Relaxed structures from a DFT study of SiCl adsorbed on Mo(110) precovered with 16.9 Si per nm²

They can include metastable forms and reference structures, such as a clean host or a free molecule. Learned potentials proposed many of the starting structures, and made any amorphous part.

A slab (ClMo64Si20), relaxed in rev-vdW-DF2 with the first 32 atoms held:
85
Lattice="10.9074 0 0 -3.6358 10.2836 0 0 0 25" pbc="T T F"
Mo 0 0 6
Mo 2.727 0 6
Mo 5.454 0 6
Mo 8.181 0 6
Mo -0.909 2.571 6
Mo 1.818 2.571 6
Mo 4.545 2.571 6
Mo 7.272 2.571 6
Mo -1.818 5.142 6
Mo 0.909 5.142 6
Mo 3.636 5.142 6
Mo 6.363 5.142 6
Mo -2.727 7.713 6
Mo 0 7.713 6
Mo 2.727 7.713 6
Mo 5.454 7.713 6
Mo 0.909 1.285 8.226
Mo 3.636 1.285 8.226
Mo 6.363 1.285 8.226
Mo 9.089 1.285 8.226
Mo 0 3.856 8.226
Mo 2.727 3.856 8.226
Mo 5.454 3.856 8.226
Mo 8.181 3.856 8.226
Mo -0.909 6.427 8.226
Mo 1.818 6.427 8.226
Mo 4.545 6.427 8.226
Mo 7.272 6.427 8.226
Mo -1.818 8.998 8.226
Mo 0.909 8.998 8.226
Mo 3.636 8.998 8.226
Mo 6.363 8.998 8.226
Mo -0.9 2.562 10.432
Mo 1.81 2.572 10.447
Mo 4.547 2.572 10.427
Mo 7.276 2.555 10.43
Mo 3.644 5.133 10.431
Mo 0.918 5.158 10.443
Mo 2.737 7.706 10.431
Mo 1.829 10.274 10.416
Mo 4.561 10.271 10.433
Mo 9.083 5.146 10.454
Mo 6.368 5.153 10.487
Mo -0.008 7.731 10.45
Mo 5.469 7.706 10.475
Mo 8.176 7.713 10.53
Mo -3.631 10.275 10.478
Mo -0.922 10.282 10.482
Mo 6.377 1.247 12.615
Mo 3.665 1.279 12.635
Mo 2.741 3.847 12.631
Mo 5.496 3.779 12.643
Mo 8.222 3.837 12.643
Mo 0.009 3.862 12.639
Mo 1.813 6.429 12.642
Mo 0.931 9.014 12.623
Mo 0.922 1.288 12.685
Mo 9.096 1.319 12.678
Mo -0.885 6.413 12.66
Mo 4.516 6.404 12.68
Mo 3.622 8.986 12.663
Mo 6.359 9.012 12.678
Mo 7.309 6.371 12.831
Mo -1.793 8.976 12.805
Si 7.902 0.165 14.699
Si 7.108 2.585 14.705
Si 1.291 2.985 14.733
Si 5.691 5.206 14.694
Si 8.947 5.239 14.742
Si -0.118 7.871 14.659
Si 5.113 7.881 14.656
Si 10.409 0.448 14.847
Si 2.292 0.63 14.792
Si 9.616 2.895 14.819
Si 0.519 5.444 14.764
Si 3.041 5.694 14.818
Si 7.537 8.198 14.846
Si 5.053 0.897 14.857
Si 3.929 3.491 14.858
Si 2.146 8.948 14.883
Si 7.24 6.201 16.174
Si 3.404 7.528 16.235
Si -1.598 8.992 16.215
Si 3.656 1.83 16.547
Cl 3.433 7.614 18.295

A slab (ClMo64Si20), relaxed in rev-vdW-DF2 with the first 32 atoms held:
85
Lattice="10.9074 0 0 -3.6358 10.2836 0 0 0 25" pbc="T T F"
Mo 0 0 6
Mo 2.727 0 6
Mo 5.454 0 6
Mo 8.181 0 6
Mo -0.909 2.571 6
Mo 1.818 2.571 6
Mo 4.545 2.571 6
Mo 7.272 2.571 6
Mo -1.818 5.142 6
Mo 0.909 5.142 6
Mo 3.636 5.142 6
Mo 6.363 5.142 6
Mo -2.727 7.713 6
Mo 0 7.713 6
Mo 2.727 7.713 6
Mo 5.454 7.713 6
Mo 0.909 1.285 8.226
Mo 3.636 1.285 8.226
Mo 6.363 1.285 8.226
Mo 9.089 1.285 8.226
Mo 0 3.856 8.226
Mo 2.727 3.856 8.226
Mo 5.454 3.856 8.226
Mo 8.181 3.856 8.226
Mo -0.909 6.427 8.226
Mo 1.818 6.427 8.226
Mo 4.545 6.427 8.226
Mo 7.272 6.427 8.226
Mo -1.818 8.998 8.226
Mo 0.909 8.998 8.226
Mo 3.636 8.998 8.226
Mo 6.363 8.998 8.226
Mo 8.181 -0.001 10.438
Mo -0.905 2.568 10.414
Mo 1.838 2.558 10.423
Mo 4.556 2.565 10.443
Mo 7.263 2.574 10.437
Mo 0.924 5.139 10.42
Mo 3.649 5.136 10.441
Mo -1.814 5.152 10.448
Mo 2.73 7.72 10.444
Mo 5.453 0.012 10.451
Mo 6.381 5.159 10.485
Mo -0.001 7.712 10.464
Mo 5.46 7.706 10.466
Mo 8.179 7.706 10.532
Mo -0.921 10.249 10.47
Mo -3.626 10.271 10.454
Mo 3.61 1.246 12.639
Mo 0.864 1.286 12.613
Mo 9.087 1.287 12.647
Mo 8.262 3.818 12.617
Mo 0.072 3.85 12.609
Mo 1.847 6.378 12.646
Mo 6.363 8.983 12.636
Mo 6.385 1.295 12.725
Mo 2.743 3.833 12.671
Mo 5.45 3.866 12.674
Mo -0.889 6.405 12.685
Mo 4.53 6.466 12.662
Mo 0.956 8.957 12.668
Mo 3.641 9.014 12.674
Mo 7.304 6.377 12.831
Mo -1.787 8.969 12.834
Si 5.015 0.213 14.651
Si 10.415 0.354 14.73
Si 4.239 2.693 14.652
Si 9.775 2.824 14.688
Si 6.91 3.196 14.652
Si 7.872 0.324 14.773
Si 2.101 0.779 14.755
Si 1.335 3.113 14.803
Si 8.845 5.147 14.758
Si 2.991 5.387 14.807
Si 5.436 5.483 14.807
Si 2.374 7.849 14.752
Si -0.141 7.923 14.765
Si 4.889 8.181 14.817
Si 7.444 8.171 14.837
Si 0.338 5.539 14.873
Si -1.689 9.161 16.137
Si 7.217 6.174 16.187
Si 6.912 1.71 16.476
Si 4.543 1.383 16.707
Cl 8.1 2.259 18.104

A slab (ClMo64Si20), relaxed in rev-vdW-DF2 with the first 32 atoms held:
85
Lattice="10.9074 0 0 -3.6358 10.2836 0 0 0 25" pbc="T T F"
Mo 0 0 6
Mo 2.727 0 6
Mo 5.454 0 6
Mo 8.181 0 6
Mo -0.909 2.571 6
Mo 1.818 2.571 6
Mo 4.545 2.571 6
Mo 7.272 2.571 6
Mo -1.818 5.142 6
Mo 0.909 5.142 6
Mo 3.636 5.142 6
Mo 6.363 5.142 6
Mo -2.727 7.713 6
Mo 0 7.713 6
Mo 2.727 7.713 6
Mo 5.454 7.713 6
Mo 0.909 1.285 8.226
Mo 3.636 1.285 8.226
Mo 6.363 1.285 8.226
Mo 9.089 1.285 8.226
Mo 0 3.856 8.226
Mo 2.727 3.856 8.226
Mo 5.454 3.856 8.226
Mo 8.181 3.856 8.226
Mo -0.909 6.427 8.226
Mo 1.818 6.427 8.226
Mo 4.545 6.427 8.226
Mo 7.272 6.427 8.226
Mo -1.818 8.998 8.226
Mo 0.909 8.998 8.226
Mo 3.636 8.998 8.226
Mo 6.363 8.998 8.226
Mo -0.894 2.567 10.43
Mo 7.291 2.557 10.409
Mo -1.812 5.151 10.433
Mo 0.922 5.15 10.447
Mo 2.723 7.698 10.447
Mo 1.812 10.275 10.433
Mo 4.553 10.27 10.43
Mo 2.726 0.005 10.498
Mo 10.904 0.002 10.454
Mo 1.83 2.567 10.456
Mo 4.541 2.557 10.46
Mo 3.643 5.137 10.454
Mo 6.375 5.15 10.46
Mo -0.002 7.714 10.46
Mo 5.462 7.703 10.455
Mo 8.175 7.711 10.499
Mo 6.399 1.229 12.632
Mo 5.56 3.782 12.621
Mo 8.246 3.841 12.632
Mo 0.028 3.861 12.61
Mo 3.641 8.97 12.609
Mo 0.904 1.309 12.672
Mo 9.078 1.293 12.685
Mo 2.766 3.843 12.677
Mo -0.917 6.442 12.666
Mo 1.84 6.412 12.732
Mo 4.571 6.395 12.677
Mo -1.862 9.029 12.715
Mo 0.892 9.001 12.666
Mo 6.339 8.995 12.672
Mo 3.676 1.277 12.756
Mo 7.294 6.392 12.756
Si 7.098 2.694 14.678
Si 4.217 3.149 14.737
Si 5.71 5.258 14.737
Si 0.251 5.436 14.737
Si 3.288 5.389 14.746
Si -0.414 8.006 14.653
Si 2.23 8.236 14.737
Si 7.767 0.228 14.77
Si 5.24 0.269 14.763
Si 10.377 0.374 14.792
Si 2.095 0.597 14.84
Si 9.646 2.884 14.77
Si 1.286 3.003 14.752
Si 8.766 5.253 14.763
Si 4.869 8.069 14.751
Si 7.406 8.109 14.84
Si 1.788 6.449 16.171
Si 3.846 1.429 16.337
Si 7.208 6.18 16.337
Si -1.809 8.991 16.346
Cl 1.705 6.508 18.24

A slab (ClMo64Si20), relaxed in rev-vdW-DF2 with the first 32 atoms held:
85
Lattice="10.9074 0 0 -3.6358 10.2836 0 0 0 25" pbc="T T F"
Mo 0 0 6
Mo 2.727 0 6
Mo 5.454 0 6
Mo 8.181 0 6
Mo -0.909 2.571 6
Mo 1.818 2.571 6
Mo 4.545 2.571 6
Mo 7.272 2.571 6
Mo -1.818 5.142 6
Mo 0.909 5.142 6
Mo 3.636 5.142 6
Mo 6.363 5.142 6
Mo -2.727 7.713 6
Mo 0 7.713 6
Mo 2.727 7.713 6
Mo 5.454 7.713 6
Mo 0.909 1.285 8.226
Mo 3.636 1.285 8.226
Mo 6.363 1.285 8.226
Mo 9.089 1.285 8.226
Mo 0 3.856 8.226
Mo 2.727 3.856 8.226
Mo 5.454 3.856 8.226
Mo 8.181 3.856 8.226
Mo -0.909 6.427 8.226
Mo 1.818 6.427 8.226
Mo 4.545 6.427 8.226
Mo 7.272 6.427 8.226
Mo -1.818 8.998 8.226
Mo 0.909 8.998 8.226
Mo 3.636 8.998 8.226
Mo 6.363 8.998 8.226
Mo 8.184 0.004 10.442
Mo 7.286 2.576 10.435
Mo -1.805 5.139 10.431
Mo 0.909 5.141 10.437
Mo 3.643 5.14 10.441
Mo 6.367 5.144 10.444
Mo 0 7.709 10.446
Mo 2.731 7.705 10.428
Mo 5.461 7.718 10.448
Mo 1.811 10.279 10.441
Mo 2.716 0.012 10.521
Mo -0.896 2.556 10.45
Mo 1.826 2.56 10.464
Mo 4.543 2.555 10.461
Mo -2.713 7.72 10.472
Mo -3.632 10.275 10.473
Mo 6.405 1.252 12.647
Mo 2.734 3.862 12.623
Mo 8.168 3.888 12.629
Mo 1.864 6.428 12.648
Mo 3.627 8.962 12.632
Mo 6.339 8.982 12.648
Mo 0.899 1.268 12.73
Mo 9.07 1.31 12.71
Mo 5.461 3.801 12.666
Mo -0.003 3.854 12.656
Mo -0.865 6.391 12.672
Mo 4.579 6.406 12.68
Mo 7.302 6.435 12.658
Mo -1.789 8.926 12.739
Mo 0.915 8.989 12.66
Mo 3.711 1.27 12.775
Si 6.043 5.264 14.642
Si 7.87 0.159 14.731
Si 10.467 0.249 14.732
Si 2.304 0.323 14.724
Si 6.904 2.689 14.72
Si 1.462 2.91 14.674
Si 0.616 5.348 14.72
Si 8.776 5.526 14.744
Si 5.341 0.276 14.767
Si 9.301 3.186 14.789
Si 3.959 3.434 14.831
Si 3.148 5.76 14.838
Si -0.315 7.785 14.766
Si 4.653 7.971 14.822
Si 7.214 8.059 14.858
Si 2.078 8.174 14.861
Si 3.84 1.497 16.212
Si -0.119 2.059 16.218
Si -1.879 8.859 16.274
Si 7.251 6.245 16.491
Cl -0.195 2.191 18.276

A slab (ClMo64Si20), relaxed in rev-vdW-DF2 with the first 32 atoms held:
85
Lattice="10.9074 0 0 -3.6358 10.2836 0 0 0 25" pbc="T T F"
Mo 0 0 6
Mo 2.727 0 6
Mo 5.454 0 6
Mo 8.181 0 6
Mo -0.909 2.571 6
Mo 1.818 2.571 6
Mo 4.545 2.571 6
Mo 7.272 2.571 6
Mo -1.818 5.142 6
Mo 0.909 5.142 6
Mo 3.636 5.142 6
Mo 6.363 5.142 6
Mo -2.727 7.713 6
Mo 0 7.713 6
Mo 2.727 7.713 6
Mo 5.454 7.713 6
Mo 0.909 1.285 8.226
Mo 3.636 1.285 8.226
Mo 6.363 1.285 8.226
Mo 9.089 1.285 8.226
Mo 0 3.856 8.226
Mo 2.727 3.856 8.226
Mo 5.454 3.856 8.226
Mo 8.181 3.856 8.226
Mo -0.909 6.427 8.226
Mo 1.818 6.427 8.226
Mo 4.545 6.427 8.226
Mo 7.272 6.427 8.226
Mo -1.818 8.998 8.226
Mo 0.909 8.998 8.226
Mo 3.636 8.998 8.226
Mo 6.363 8.998 8.226
Mo 5.452 0.002 10.435
Mo -0.9 2.559 10.434
Mo 1.825 2.559 10.443
Mo 7.279 2.566 10.432
Mo 0.912 5.143 10.434
Mo 3.639 5.14 10.43
Mo 9.087 5.142 10.435
Mo 2.727 7.71 10.434
Mo 5.467 7.71 10.443
Mo 4.559 10.279 10.434
Mo 4.542 2.555 10.456
Mo 6.377 5.149 10.456
Mo -2.726 7.716 10.52
Mo -0.005 7.716 10.455
Mo -3.624 10.275 10.475
Mo -0.912 10.282 10.52
Mo 6.389 1.275 12.64
Mo 5.471 3.844 12.637
Mo 8.2 3.835 12.64
Mo 0.021 3.857 12.604
Mo 2.726 3.859 12.648
Mo 4.543 6.427 12.647
Mo 3.642 8.978 12.604
Mo 0.931 1.293 12.673
Mo 3.688 1.278 12.741
Mo 9.09 1.284 12.7
Mo -0.892 6.401 12.679
Mo 1.823 6.424 12.677
Mo 7.297 6.38 12.741
Mo 0.939 8.992 12.68
Mo 6.363 8.974 12.673
Mo -1.763 8.959 12.806
Si 10.702 0.145 14.673
Si 7.628 0.217 14.684
Si 6.872 2.852 14.691
Si 9.609 3.018 14.684
Si 1.285 3.084 14.74
Si 5.58 5.383 14.748
Si 4.788 8.042 14.74
Si 5.215 0.249 14.772
Si 4.054 3.233 14.75
Si 8.781 5.284 14.772
Si 0.38 5.497 14.838
Si 3.04 5.57 14.782
Si -0.256 7.891 14.755
Si 2.211 8.1 14.841
Si 2.196 0.711 14.853
Si 7.329 7.975 14.854
Si 9.188 1.214 16.103
Si -1.88 9.04 16.192
Si 3.902 1.498 16.383
Si 7.165 6.103 16.383
Cl 9.124 1.26 18.174

A slab (Mo64Si19), relaxed in rev-vdW-DF2 with the first 32 atoms held:
83
Lattice="10.9074 0 0 -3.6358 10.2836 0 0 0 25" pbc="T T F"
Mo 0 0 6
Mo 2.727 0 6
Mo 5.454 0 6
Mo 8.181 0 6
Mo -0.909 2.571 6
Mo 1.818 2.571 6
Mo 4.545 2.571 6
Mo 7.272 2.571 6
Mo -1.818 5.142 6
Mo 0.909 5.142 6
Mo 3.636 5.142 6
Mo 6.363 5.142 6
Mo -2.727 7.713 6
Mo 0 7.713 6
Mo 2.727 7.713 6
Mo 5.454 7.713 6
Mo 0.909 1.285 8.226
Mo 3.636 1.285 8.226
Mo 6.363 1.285 8.226
Mo 9.089 1.285 8.226
Mo 0 3.856 8.226
Mo 2.727 3.856 8.226
Mo 5.454 3.856 8.226
Mo 8.181 3.856 8.226
Mo -0.909 6.427 8.226
Mo 1.818 6.427 8.226
Mo 4.545 6.427 8.226
Mo 7.272 6.427 8.226
Mo -1.818 8.998 8.226
Mo 0.909 8.998 8.226
Mo 3.636 8.998 8.226
Mo 6.363 8.998 8.226
Mo 5.443 0.002 10.436
Mo -0.896 2.558 10.413
Mo 7.279 2.565 10.412
Mo 0.912 5.144 10.417
Mo 3.645 5.136 10.431
Mo 9.084 5.151 10.437
Mo 2.726 7.709 10.416
Mo 4.561 10.275 10.413
Mo 2.727 0.001 10.53
Mo 1.829 2.557 10.454
Mo 4.542 2.557 10.473
Mo 6.375 5.149 10.473
Mo -2.727 7.713 10.53
Mo -0.019 7.726 10.458
Mo 5.471 7.706 10.454
Mo -3.618 10.271 10.482
Mo 6.402 1.245 12.602
Mo 0.906 1.304 12.643
Mo 8.23 3.833 12.603
Mo 0.011 3.865 12.616
Mo 2.734 3.861 12.624
Mo -0.891 6.408 12.648
Mo 1.824 6.423 12.643
Mo 4.542 6.42 12.623
Mo 0.934 8.988 12.647
Mo 3.632 8.984 12.615
Mo 6.344 8.995 12.642
Mo 9.074 1.297 12.67
Mo 5.517 3.812 12.677
Mo 3.688 1.28 12.828
Mo 7.294 6.379 12.83
Mo -1.784 8.973 12.925
Si 5.322 0.179 14.703
Si 7.12 2.675 14.653
Si 1.263 3.072 14.744
Si 4.025 3.311 14.744
Si 8.878 5.206 14.703
Si 5.495 5.385 14.741
Si -0.166 7.831 14.713
Si 4.796 8.069 14.745
Si 7.782 0.243 14.759
Si 10.364 0.384 14.769
Si 9.636 2.865 14.761
Si 0.417 5.453 14.791
Si 2.992 5.599 14.763
Si 2.269 8.074 14.792
Si 2.023 0.699 14.858
Si 7.287 8.147 14.857
Si -1.779 8.972 16.081
Si 3.89 1.448 16.169
Si 7.204 6.136 16.166
